Relaxed structures from a DFT study of these cases:
- a Si vacancy with added H near the interface of HfO2/SiO2 on Si0.75Ge0.25(001) strained to Si
- a Si vacancy near the interface of HfO2/SiO2 on Si0.75Ge0.25(001) strained to Si

They can include metastable forms and reference structures, such as a clean host or a free molecule. Learned potentials proposed many of the starting structures, and made any amorphous part.

A periodic cell (Ge22H5Hf33O130Si99, charge -3), relaxed in r2SCAN:
289
Lattice="10.8885 0 0 0 10.8885 0 1.0626 -0.3853 38.1647" pbc="T T T"
O 2.811 2.773 0.062
O 8.281 8.141 0.111
Si 4.02 3.866 0.234
Si 9.45 9.273 0.212
Si 1.568 1.753 0.338
Si 1.971 7.062 0.308
Si 4.037 9.395 0.3
Si 7.177 6.988 0.412
Si 7.477 1.806 0.503
Si 9.111 3.576 0.498
Si 0.21 8.137 1.511
Ge 2.793 0.062 1.558
Si 8.484 0.051 1.649
Si 5.642 2.771 1.609
Ge 5.558 8.184 1.643
Ge 8.266 5.394 1.746
Si 3.038 5.507 1.65
Ge 10.925 2.756 1.774
Si 4.26 1.386 2.948
Ge 1.525 4.211 3.015
Si 9.771 6.795 2.979
Si 1.481 9.524 2.986
Ge 6.988 9.616 2.99
Si 6.875 4.085 3.142
Si 4.302 6.807 3.124
Si 9.735 1.294 3.189
Si 5.579 0.057 4.383
Ge 2.893 2.733 4.381
Si 8.303 2.71 4.438
Si 0.16 5.508 4.45
Si 2.876 8.203 4.381
Ge 8.366 8.161 4.377
Si 0.221 -0.045 4.492
Si 5.611 5.468 4.528
Si 1.538 1.375 5.834
Si 6.939 1.37 5.784
Si 4.216 4.107 5.809
Si 9.681 4.098 5.793
Si 6.994 6.824 5.843
Si 1.521 6.861 5.768
Si 9.697 9.531 5.807
Si 4.242 9.571 5.77
Ge 8.315 0.006 7.188
Si 2.93 0.054 7.193
Ge 5.573 2.724 7.176
Si 11.011 2.72 7.183
Ge 2.849 5.483 7.179
Si 8.357 5.463 7.203
Si 5.617 8.224 7.155
Ge 11.027 8.151 7.196
Si 1.458 4.099 8.547
Si 4.26 6.872 8.517
Si 4.276 1.358 8.625
Si 9.644 1.402 8.609
Ge 6.968 4.1 8.597
Si 9.676 6.799 8.625
Si 6.954 9.531 8.602
Ge 1.517 9.584 8.568
Si 10.992 0.024 9.946
Si 2.876 2.793 9.873
Si 5.592 5.546 9.889
Si 5.691 0.043 10.007
Si 11.009 5.417 9.983
Ge 2.904 8.179 9.978
Si 8.32 8.181 9.984
Ge 8.166 2.61 10.115
Si 1.551 1.381 11.168
Si 4.182 4.248 11.216
Si 9.6 4.077 11.321
Si 1.477 6.813 11.334
Si 6.961 6.795 11.327
Si 4.33 9.56 11.296
Si 9.637 9.575 11.391
Si 6.682 1.375 11.714
H 5.1 3.397 12.018
Ge 3.022 0.163 12.575
Ge 11.037 2.661 12.552
Si 2.934 5.577 12.704
Si 11.035 8.185 12.707
Ge 8.196 5.35 12.786
Ge 5.667 8.195 12.755
Si 8.285 0.011 12.853
Si 1.662 9.57 13.843
Si 4.659 1.433 13.892
Ge 1.607 4.031 13.881
Si 9.777 1.339 14.108
Si 9.703 6.78 14.053
Si 6.827 3.876 14.184
Si 4.277 6.868 14.201
Ge 7.045 9.498 14.383
Si 2.853 2.451 15.115
Si 10.949 5.185 15.218
Si 0.628 0.188 15.266
Si 8.698 3.025 15.334
Si 3.289 8.756 15.321
Si 5.037 10.456 15.336
Si 5.921 5.67 15.445
O 1.769 1.314 15.615
Si 8.26 7.79 15.625
O 9.88 4.086 15.865
O 7.048 6.757 15.956
H 0.829 5.853 16.296
O 3.159 3.242 16.527
O 8.23 2.191 16.689
O 11.28 10.323 16.731
H 5.263 -0.039 16.763
O 2.516 8.653 16.819
O 5.138 5.38 16.875
O 8.939 8.046 17.123
Si 1.329 9.374 17.666
Si 2.652 3.324 18.052
O 6.53 3.55 18.114
Si 7.91 2.706 18.17
O 1.127 3.927 18.204
O 10.114 5.894 18.181
Si 5.338 4.631 18.266
Si 9.841 7.483 18.341
O 11.255 8.266 18.366
O 2.725 1.85 18.7
O 9.277 3.449 18.697
O 3.858 4.162 18.78
Si 10.571 4.455 18.785
O 2.01 10.217 18.884
O 7.499 1.488 19.137
O 5.93 5.571 19.463
Si 2.123 0.734 19.676
O 9.059 7.708 19.789
O 0.626 1.27 20.056
O 6.719 10.042 20.13
Si 7.59 0.514 20.4
O 10.799 4.692 20.373
O 9.188 0.219 20.575
O 2.985 0.582 21.036
Si 6.399 5.162 20.954
Si 10.435 1.011 21.199
O 7.852 4.518 21.23
Si 9.229 7.957 21.378
Hf 6.027 8.769 21.444
O 5.309 4.125 21.606
O 6.395 6.626 21.679
O 7.152 1.162 21.807
O 3.279 5.729 21.841
O 10.383 8.929 21.768
O 10.052 2.389 22.049
Hf 9.752 4.441 21.951
O 4.17 8.206 22.032
O 9.356 6.549 22.24
O 7.88 8.527 22.198
O 2.862 3.127 22.333
O 1.572 7.672 22.312
Si 3.915 4.335 22.362
O 11.077 0.26 22.49
Si 3.038 7.164 22.529
O 5.461 10.223 22.718
Hf 3.176 1.024 22.956
O 11.3 4.785 23.3
Hf 0.72 9.218 23.283
O 2.613 9.936 23.432
Hf 7.596 6.603 23.481
Hf 6.627 0.814 23.687
O 4.962 1.931 23.695
O 1.598 1.795 23.899
O 3.868 4.557 24.026
O 6.474 4.983 23.988
Hf 10.449 1.524 24.101
O 8.866 4.846 24.112
O 8.43 1.975 24.165
O 3.364 7.182 24.203
O 5.899 7.588 24.198
Hf 1.86 3.802 24.332
Hf 4.461 9.18 24.276
O 11.472 7.816 24.816
Hf 10.439 6.015 24.876
O 8.739 7.44 24.932
O 10.654 10.589 24.89
Hf 5.051 5.914 25.149
O 6.227 10.12 25.054
O 3.735 0.325 25.194
Hf 7.506 3.584 25.168
O 11.001 3.057 25.413
O 1.388 5.469 25.612
O 6.586 1.66 25.695
Hf 4.526 2.198 25.817
O 2.701 3.015 26.083
O 5.597 4.012 26.121
Hf 2.157 7.306 26.171
O 3.72 8.745 26.18
O 6.704 6.275 26.481
O 3.761 6.013 26.674
O 8.598 9.773 26.679
O 9.808 5.991 26.758
Hf 6.763 -0.251 26.921
Hf 8.303 7.6 26.926
Hf 10.515 10.407 26.939
O 1.465 0.767 27.024
O 1.284 9.112 27.025
Hf 3.049 10.468 27.039
O 8.006 3.753 27.061
O 9.935 1.445 27.195
Hf 0.944 2.702 27.306
O 4.729 0.92 27.501
O 6.546 8.772 27.726
Hf 6.512 4.917 28.039
O 1.933 6.89 28.229
O 9.982 7.949 28.164
O 7.283 1.126 28.353
O 10.392 3.907 28.361
Hf 8.875 2.487 28.521
O 2.228 3.791 28.489
O 4.882 3.739 28.672
Hf 3.394 5.459 28.655
O 8.034 6.163 28.701
Hf 9.964 5.852 28.881
O 5.226 6.406 29.006
O 2.761 9.713 29.026
O 10.617 10.33 29.034
Hf 0.837 8.509 29.127
Hf 5.586 1.888 29.302
O 0.919 1.862 29.518
O 7.29 3.462 29.545
Hf 5.772 8.328 29.531
O 5.409 10.477 29.789
O 3.726 1.503 30.037
O 11.054 6.939 30.272
O 9.269 1.876 30.429
Hf 2.355 2.965 30.352
O 2.886 5.123 30.546
O 7.379 8.197 30.532
Hf 10.891 0.486 30.735
Hf 3.61 10.36 30.66
O 9.526 4.653 30.896
O 0.908 9.356 31.049
O 4.408 8.474 31.052
O 5.841 2.51 31.383
Hf 7.911 3.234 31.529
O 1.947 0.848 31.752
O 1.046 3.677 31.812
Si 10.564 4.49 32.111
Si 7.701 8.4 32.097
O 3.493 3.376 32.226
O 7.067 4.927 32.22
Hf 11.152 7.862 32.29
O 9.871 0.093 32.436
O 2.378 7.209 32.416
O 9.159 7.839 32.371
O 7.452 9.949 32.469
Hf 2.496 5.177 32.608
Si 4.829 2.6 32.659
O 7.792 1.704 32.779
O 11.222 5.803 32.774
O 6.492 7.587 32.917
O 3.21 9.834 32.86
O 4.259 1.115 33.035
Si 8.397 0.247 33.074
Si 2.747 0.472 33.139
O 4.716 5.938 33.087
Hf 4.043 7.946 33.106
O 9.748 3.578 33.217
Si 6.365 5.931 33.237
O 5.427 3.318 34
O 11.178 8.717 34.087
O 1.914 0.777 34.453
O 2.433 5.186 34.574
O 8.247 0.063 34.698
O 7.172 5.826 34.652
Si 9.963 3.428 34.877
O 3.406 7.598 34.968
O 11.492 2.877 35.206
O 8.769 2.5 35.409
O 9.621 4.907 35.417
O 9.241 7.459 35.388
O 3.469 2.536 35.469
Si 5.096 2.796 35.529
Si 10.74 8.131 35.519
Si 1.94 1.953 35.583
Si 8.47 6.052 35.618
Si 2.428 6.437 35.598
Si 7.787 1.233 35.715
O 6.175 1.56 35.655
O 11.804 6.964 35.862
O 5.421 3.785 36.782
O 10.795 9.197 36.771
O 1.838 1.259 37.038
O 2.824 5.863 37.067
O 7.847 5.978 37.111
O 8.107 0.765 37.213
H 10.673 3.62 37.341
H 5.748 9.582 37.253
O 3.987 7.913 37.972

A periodic cell (Ge22H5Hf33O130Si99, charge -3), relaxed in r2SCAN:
289
Lattice="10.8885 0 0 0 10.8885 0 1.0626 -0.3853 38.1647" pbc="T T T"
O 2.842 2.768 0.048
O 8.316 8.138 0.103
Si 4.046 3.866 0.224
Si 9.479 9.277 0.205
Si 1.597 1.752 0.332
Si 2.005 7.067 0.301
Si 4.075 9.395 0.291
Si 7.208 6.989 0.41
Si 7.503 1.81 0.495
Si 9.142 3.576 0.491
Ge 2.831 0.063 1.55
Si 0.248 8.145 1.502
Si 8.515 0.057 1.637
Si 5.676 2.78 1.6
Si 3.073 5.51 1.639
Ge 5.594 8.188 1.64
Ge 8.307 5.398 1.737
Ge 0.072 2.762 1.767
Si 4.302 1.386 2.942
Ge 1.566 4.214 3.007
Si 9.816 6.796 2.97
Si 1.524 9.525 2.978
Ge 7.027 9.62 2.981
Si 6.917 4.087 3.128
Si 4.34 6.805 3.116
Si 9.771 1.296 3.175
Si 5.62 0.053 4.382
Ge 2.942 2.741 4.37
Si 8.344 2.714 4.424
Si 0.209 5.514 4.443
Si 2.917 8.2 4.375
Ge 8.412 8.167 4.361
Si 0.263 -0.039 4.475
Si 5.657 5.469 4.515
Si 1.588 1.375 5.812
Si 6.983 1.376 5.77
Si 4.266 4.113 5.802
Si 9.729 4.102 5.777
Si 7.042 6.832 5.821
Si 1.572 6.859 5.772
Si 9.748 9.531 5.792
Si 4.287 9.556 5.768
Si 2.967 0.048 7.173
Ge 8.365 0.01 7.165
Si 0.202 2.742 7.161
Ge 5.621 2.726 7.168
Ge 2.909 5.488 7.185
Si 8.414 5.484 7.174
Si 5.658 8.195 7.155
Ge 11.075 8.157 7.193
Si 4.293 1.363 8.595
Si 9.741 1.393 8.558
Si 1.54 4.095 8.558
Ge 7.016 4.14 8.553
Si 4.335 6.828 8.56
Si 9.728 6.804 8.621
Si 7.002 9.526 8.564
Ge 1.576 9.577 8.571
Si 11.052 0.026 9.95
Si 5.736 0.058 9.938
Si 2.987 2.828 9.909
Ge 8.317 2.684 9.99
Si 5.615 5.449 9.966
Si 11.099 5.442 9.972
Ge 2.978 8.178 9.984
Si 8.355 8.19 9.966
Si 1.6 1.42 11.156
Si 9.686 4.115 11.303
Si 6.996 6.804 11.305
Si 4.413 9.577 11.289
Si 6.788 1.532 11.445
Si 4.476 3.96 11.38
Si 1.583 6.791 11.356
Si 9.658 9.593 11.382
Ge 3.031 0.135 12.537
Ge 11.058 2.657 12.559
Si 3.075 5.45 12.652
Si 11.091 8.203 12.708
Si 8.232 0.099 12.778
Ge 8.299 5.431 12.752
Ge 5.686 8.173 12.76
H 5.413 2.161 13.849
Ge 1.601 4.071 13.871
Si 1.673 9.614 13.875
Si 9.719 1.355 14.082
Si 6.908 3.996 14.097
Si 9.742 6.843 14.08
Si 4.283 1.236 14.246
Si 4.27 6.826 14.186
Ge 7.032 9.548 14.344
Si 10.962 5.225 15.231
Si 0.514 0.183 15.289
Si 2.61 2.479 15.262
Si 8.696 3.087 15.312
Si 3.241 8.67 15.345
Si 5.954 5.704 15.43
Si 5.023 10.286 15.493
Si 8.259 7.856 15.622
O 1.475 1.417 15.79
O 9.909 4.101 15.861
O 7.027 6.844 15.949
H 0.854 5.852 16.326
O 3.035 3.312 16.601
O 8.162 2.279 16.659
O 11.18 10.222 16.697
O 2.433 8.57 16.823
O 5.195 5.337 16.857
H 5.271 10.618 16.93
O 8.916 8.102 17.133
Si 1.27 9.345 17.661
Si 2.592 3.394 18.14
Si 7.87 2.708 18.172
O 6.454 3.493 18.22
O 10.036 5.921 18.177
O 1.068 3.98 18.283
Si 5.321 4.644 18.284
Si 9.786 7.511 18.363
O 11.211 8.274 18.434
O 9.222 3.471 18.705
O 2.698 1.922 18.786
O 3.82 4.248 18.805
Si 10.496 4.498 18.814
O 1.99 10.266 18.799
O 7.539 1.422 19.081
O 5.931 5.602 19.458
Si 2.077 0.74 19.67
O 8.995 7.725 19.806
O 0.564 1.235 20.038
O 6.678 10.034 20.125
Si 7.554 0.504 20.389
O 10.715 4.753 20.396
O 9.14 0.191 20.629
O 2.921 0.544 21.036
Si 6.372 5.171 20.955
Si 10.399 0.996 21.209
O 7.814 4.512 21.243
Si 9.186 7.963 21.396
Hf 5.993 8.765 21.446
O 5.272 4.134 21.587
O 6.369 6.629 21.69
O 7.083 1.187 21.77
O 3.237 5.726 21.842
O 10.351 8.923 21.781
O 10.033 2.386 22.045
Hf 9.701 4.435 21.98
O 4.139 8.199 22.032
O 7.841 8.539 22.218
O 2.835 3.118 22.32
O 9.312 6.553 22.253
O 1.542 7.671 22.317
Si 3.882 4.332 22.353
O 11.059 0.258 22.497
Si 3.007 7.16 22.534
O 5.421 10.226 22.711
Hf 3.145 1.013 22.949
O 11.271 4.783 23.307
Hf 0.693 9.215 23.291
O 2.586 9.93 23.441
Hf 7.564 6.609 23.497
Hf 6.597 0.82 23.664
O 4.928 1.928 23.688
O 1.576 1.792 23.901
O 3.841 4.55 24.019
O 6.447 4.979 23.985
Hf 10.426 1.52 24.107
O 8.404 1.974 24.147
O 8.839 4.847 24.12
O 3.337 7.176 24.206
O 5.868 7.587 24.209
Hf 1.834 3.799 24.331
Hf 4.437 9.181 24.282
O 11.449 7.813 24.823
Hf 10.416 6.015 24.881
O 8.719 7.442 24.94
O 10.631 10.585 24.894
O 6.213 10.123 25.038
Hf 5.022 5.905 25.149
O 3.716 0.317 25.194
Hf 7.477 3.579 25.167
O 10.978 3.052 25.415
O 1.365 5.465 25.615
O 6.561 1.66 25.679
Hf 4.501 2.193 25.811
O 2.679 3.014 26.081
O 5.571 4.007 26.119
Hf 2.136 7.302 26.174
O 3.699 8.74 26.182
O 6.687 6.268 26.476
O 3.74 6.007 26.674
O 8.579 9.771 26.681
O 9.789 5.988 26.762
Hf 6.74 -0.253 26.908
Hf 8.283 7.6 26.931
Hf 10.496 10.402 26.944
O 1.449 0.763 27.024
O 1.266 9.109 27.028
Hf 3.032 10.463 27.043
O 7.985 3.748 27.056
O 9.92 1.44 27.193
Hf 0.928 2.698 27.308
O 4.714 0.92 27.496
O 6.527 8.769 27.718
Hf 6.496 4.915 28.039
O 1.918 6.887 28.232
O 9.965 7.948 28.166
O 7.267 1.125 28.34
O 10.375 3.904 28.359
Hf 8.858 2.483 28.517
O 2.214 3.789 28.49
O 4.868 3.737 28.675
Hf 3.38 5.458 28.658
O 8.017 6.16 28.703
Hf 9.948 5.848 28.883
O 5.212 6.405 29.003
O 2.747 9.71 29.027
O 10.602 10.327 29.037
Hf 0.822 8.505 29.128
Hf 5.574 1.885 29.298
O 0.909 1.86 29.518
O 7.279 3.461 29.543
Hf 5.764 8.327 29.529
O 5.399 10.474 29.785
O 3.716 1.499 30.034
O 11.041 6.935 30.271
O 9.257 1.872 30.424
Hf 2.348 2.962 30.351
O 2.878 5.119 30.547
O 7.374 8.198 30.528
Hf 10.883 0.484 30.735
Hf 3.601 10.357 30.659
O 9.52 4.648 30.895
O 4.401 8.47 31.047
O 0.898 9.353 31.048
O 5.835 2.505 31.378
Hf 7.903 3.23 31.527
O 1.941 0.844 31.752
O 1.04 3.671 31.811
Si 10.558 4.485 32.11
Si 7.697 8.4 32.094
O 3.488 3.372 32.226
O 7.065 4.925 32.22
Hf 11.148 7.857 32.289
O 9.866 0.095 32.436
O 2.375 7.203 32.414
O 9.155 7.839 32.368
O 7.447 9.948 32.465
Hf 2.49 5.171 32.61
Si 4.826 2.595 32.656
O 7.785 1.702 32.779
O 11.217 5.798 32.773
O 6.489 7.586 32.914
O 3.205 9.829 32.855
O 4.257 1.109 33.029
Si 8.391 0.245 33.074
Si 2.744 0.467 33.137
O 4.716 5.935 33.09
Hf 4.041 7.941 33.102
O 9.746 3.572 33.216
Si 6.365 5.93 33.239
O 5.432 3.311 33.993
O 11.184 8.714 34.082
O 1.918 0.773 34.454
O 2.434 5.185 34.575
O 8.245 0.058 34.696
O 7.178 5.828 34.651
Si 9.968 3.424 34.876
O 3.407 7.599 34.964
O 11.498 2.873 35.202
O 8.775 2.495 35.408
O 9.627 4.905 35.413
O 9.25 7.459 35.384
O 3.476 2.537 35.463
Si 5.103 2.794 35.525
Si 10.748 8.131 35.516
Si 1.947 1.951 35.582
Si 8.478 6.052 35.615
Si 2.433 6.437 35.597
Si 7.792 1.229 35.715
O 6.18 1.558 35.656
O 11.81 6.962 35.863
O 5.437 3.789 36.77
O 10.813 9.203 36.762
O 1.855 1.258 37.038
O 2.84 5.868 37.064
O 7.863 5.981 37.112
O 8.119 0.761 37.212
H 5.788 9.581 37.244
H 10.702 3.619 37.333
O 4.027 7.91 37.962

A periodic cell (Ge22H5Hf33O130Si99, charge -2, net moment 1 μB), relaxed in r2SCAN:
289
Lattice="10.8885 0 0 0 10.8885 0 1.0626 -0.3853 38.1647" pbc="T T T"
O 2.844 2.767 0.045
O 8.316 8.136 0.097
Si 4.047 3.866 0.224
Si 9.476 9.276 0.204
Si 1.598 1.752 0.332
Si 2.002 7.066 0.302
Si 4.073 9.393 0.286
Si 7.208 6.987 0.407
Si 7.502 1.807 0.494
Si 9.143 3.576 0.488
Ge 2.831 0.061 1.547
Si 0.245 8.146 1.502
Si 8.513 0.055 1.637
Si 5.674 2.779 1.605
Si 3.071 5.509 1.639
Ge 5.593 8.188 1.636
Ge 8.307 5.397 1.736
Ge 0.072 2.762 1.766
Si 4.298 1.384 2.945
Ge 1.564 4.215 3.006
Si 9.812 6.799 2.969
Si 1.521 9.527 2.976
Ge 7.024 9.621 2.98
Si 6.914 4.093 3.131
Si 4.339 6.807 3.113
Si 9.768 1.298 3.175
Si 5.618 0.052 4.383
Ge 2.937 2.741 4.371
Si 8.344 2.718 4.428
Si 0.208 5.516 4.441
Si 2.914 8.201 4.373
Ge 8.408 8.169 4.359
Si 0.258 -0.039 4.474
Si 5.653 5.472 4.516
Si 1.583 1.373 5.811
Si 6.983 1.376 5.769
Si 4.264 4.111 5.801
Si 9.733 4.104 5.777
Si 7.042 6.834 5.822
Si 1.572 6.86 5.771
Si 9.747 9.529 5.791
Si 4.285 9.554 5.768
Si 2.962 0.044 7.168
Ge 8.365 0.011 7.163
Si 0.201 2.742 7.163
Ge 5.62 2.726 7.165
Ge 2.909 5.487 7.183
Si 8.419 5.488 7.17
Si 5.657 8.198 7.16
Ge 11.075 8.157 7.191
Ge 7.018 4.145 8.543
Si 4.285 1.362 8.586
Si 9.738 1.392 8.558
Si 1.537 4.101 8.558
Si 4.33 6.829 8.56
Si 9.727 6.809 8.622
Si 7.002 9.533 8.566
Ge 1.571 9.577 8.571
Si 5.72 0.058 9.934
Si 2.98 2.821 9.903
Si 11.048 0.027 9.951
Ge 8.32 2.699 9.984
Si 11.098 5.447 9.972
Si 5.624 5.454 9.959
Ge 2.974 8.179 9.983
Si 8.353 8.195 9.966
Si 1.596 1.419 11.159
Si 9.688 4.121 11.306
Si 6.998 6.808 11.306
Si 4.408 9.575 11.291
Si 6.786 1.539 11.423
Si 4.484 3.95 11.358
Si 1.591 6.785 11.357
Si 9.651 9.599 11.382
Ge 3.028 0.134 12.539
Ge 11.056 2.659 12.56
Si 3.086 5.433 12.657
Si 11.092 8.205 12.707
Si 8.219 0.112 12.786
Ge 8.302 5.438 12.754
Ge 5.684 8.173 12.76
H 5.41 2.149 13.851
Ge 1.599 4.069 13.874
Si 1.67 9.614 13.876
Si 9.716 1.362 14.085
Si 6.913 4.002 14.098
Si 9.744 6.849 14.084
Si 4.272 6.822 14.186
Si 4.278 1.23 14.252
Ge 7.024 9.551 14.346
Si 10.965 5.232 15.234
Si 0.511 0.185 15.288
Si 2.606 2.478 15.264
Si 8.699 3.099 15.314
Si 3.235 8.664 15.343
Si 5.96 5.707 15.429
Si 5.015 10.279 15.499
Si 8.257 7.863 15.623
O 1.473 1.416 15.797
O 9.913 4.109 15.87
O 7.028 6.849 15.953
H 0.859 5.859 16.328
O 3.037 3.314 16.6
O 8.16 2.294 16.661
O 11.172 10.219 16.693
O 2.425 8.562 16.821
O 5.204 5.332 16.856
H 5.263 10.61 16.936
O 8.909 8.114 17.138
Si 1.264 9.342 17.654
Si 2.592 3.403 18.136
Si 7.874 2.716 18.175
O 6.456 3.494 18.245
O 10.028 5.93 18.182
O 1.07 3.991 18.281
Si 5.323 4.646 18.285
Si 9.78 7.521 18.363
O 11.207 8.28 18.441
O 9.225 3.478 18.715
O 2.691 1.932 18.788
O 3.82 4.253 18.807
Si 10.498 4.507 18.808
O 1.987 10.268 18.789
O 7.558 1.423 19.082
O 5.929 5.613 19.459
Si 2.065 0.742 19.652
O 8.993 7.737 19.813
O 11.438 1.232 20.027
O 6.674 10.048 20.137
Si 7.548 0.52 20.396
O 10.722 4.763 20.393
O 9.125 0.2 20.675
O 2.907 0.545 21.024
Si 6.372 5.177 20.951
Si 10.402 1.003 21.213
O 7.816 4.526 21.253
Si 9.185 7.973 21.4
Hf 5.996 8.767 21.442
O 5.273 4.139 21.588
O 6.364 6.635 21.692
O 7.051 1.214 21.768
O 3.238 5.738 21.832
O 10.342 8.938 21.799
Hf 9.708 4.446 21.971
O 10.043 2.394 22.054
O 4.146 8.21 22.064
O 7.835 8.543 22.224
O 2.833 3.126 22.315
Si 3.878 4.341 22.342
O 9.316 6.562 22.26
O 1.544 7.683 22.317
O 11.088 0.272 22.494
Si 3.005 7.165 22.536
O 5.413 10.237 22.716
Hf 3.127 1.015 22.923
O 11.277 4.793 23.309
Hf 0.695 9.222 23.294
O 2.591 9.937 23.449
Hf 7.566 6.605 23.492
Hf 6.578 0.832 23.655
O 4.895 1.925 23.709
O 1.59 1.803 23.907
O 3.836 4.564 24.007
O 6.454 4.975 23.987
Hf 10.433 1.528 24.103
O 8.405 1.965 24.148
O 8.845 4.847 24.123
O 3.334 7.177 24.212
O 5.87 7.583 24.221
Hf 1.837 3.813 24.33
Hf 4.442 9.173 24.274
O 11.453 7.816 24.827
Hf 10.418 6.019 24.883
O 8.716 7.438 24.945
O 10.629 10.592 24.89
O 6.215 10.13 25.036
Hf 5.026 5.897 25.147
O 3.712 0.316 25.217
Hf 7.492 3.582 25.168
O 10.986 3.053 25.417
O 1.366 5.466 25.623
O 6.568 1.656 25.68
Hf 4.52 2.178 25.841
O 2.701 3.003 26.067
O 5.577 3.992 26.108
Hf 2.147 7.302 26.169
O 3.707 8.751 26.184
O 6.688 6.258 26.485
O 3.746 6.003 26.671
O 8.593 9.759 26.675
O 9.782 5.984 26.763
Hf 6.798 -0.252 26.896
Hf 8.287 7.577 26.934
Hf 10.512 10.404 26.942
O 1.449 0.76 27.012
O 1.274 9.107 27.027
O 7.987 3.741 27.061
Hf 3.022 10.46 27.053
O 9.918 1.436 27.192
Hf 0.933 2.699 27.309
O 4.695 0.893 27.504
O 6.492 8.804 27.709
Hf 6.5 4.902 28.047
O 1.934 6.89 28.23
O 9.966 7.937 28.17
O 7.259 1.123 28.337
O 10.38 3.9 28.355
Hf 8.867 2.481 28.527
O 2.224 3.783 28.48
O 4.884 3.69 28.647
Hf 3.377 5.457 28.656
O 8.017 6.157 28.705
Hf 9.949 5.843 28.896
O 5.216 6.389 29.004
O 2.762 9.706 29.025
O 10.61 10.321 29.03
Hf 0.826 8.499 29.131
Hf 5.584 1.872 29.339
O 0.913 1.855 29.506
Hf 5.757 8.324 29.536
O 7.288 3.454 29.553
O 5.403 10.479 29.812
O 3.716 1.496 30.04
O 11.055 6.925 30.266
O 9.266 1.866 30.425
Hf 2.347 2.959 30.353
O 2.886 5.106 30.541
O 7.373 8.196 30.517
Hf 10.889 0.477 30.737
Hf 3.599 10.354 30.672
O 9.527 4.65 30.887
O 4.397 8.463 31.042
O 0.905 9.347 31.043
O 5.839 2.493 31.385
Hf 7.915 3.228 31.543
O 1.938 0.841 31.752
O 1.042 3.669 31.808
Si 10.563 4.486 32.107
Si 7.7 8.391 32.087
O 3.491 3.367 32.222
O 7.062 4.918 32.216
Hf 11.153 7.854 32.297
O 9.869 0.083 32.429
O 2.38 7.198 32.411
O 9.16 7.827 32.35
O 7.452 9.938 32.462
Hf 2.498 5.168 32.616
Si 4.824 2.587 32.663
O 7.79 1.69 32.773
O 11.222 5.797 32.772
O 6.489 7.577 32.902
O 3.2 9.823 32.852
O 4.253 1.1 33.024
Si 8.395 0.234 33.075
Si 2.738 0.462 33.141
O 4.714 5.93 33.088
Hf 4.041 7.936 33.111
O 9.739 3.571 33.204
Si 6.364 5.923 33.237
O 5.433 3.306 33.993
O 11.18 8.714 34.08
O 1.913 0.768 34.456
O 2.432 5.182 34.574
O 7.176 5.825 34.647
O 8.247 0.052 34.695
Si 9.964 3.421 34.871
O 3.403 7.593 34.963
O 11.495 2.871 35.191
O 8.769 2.493 35.396
O 9.625 4.904 35.401
O 9.246 7.458 35.376
O 3.474 2.533 35.455
Si 5.102 2.788 35.528
Si 10.743 8.13 35.517
Si 1.944 1.95 35.582
Si 8.477 6.05 35.613
Si 2.428 6.432 35.601
Si 7.79 1.225 35.713
O 6.178 1.55 35.65
O 11.805 6.959 35.856
O 5.439 3.786 36.768
O 10.81 9.203 36.759
O 1.852 1.262 37.038
O 2.834 5.864 37.065
O 7.864 5.976 37.109
O 8.12 0.763 37.209
H 5.784 9.578 37.237
H 10.691 3.615 37.324
O 4.025 7.907 37.958
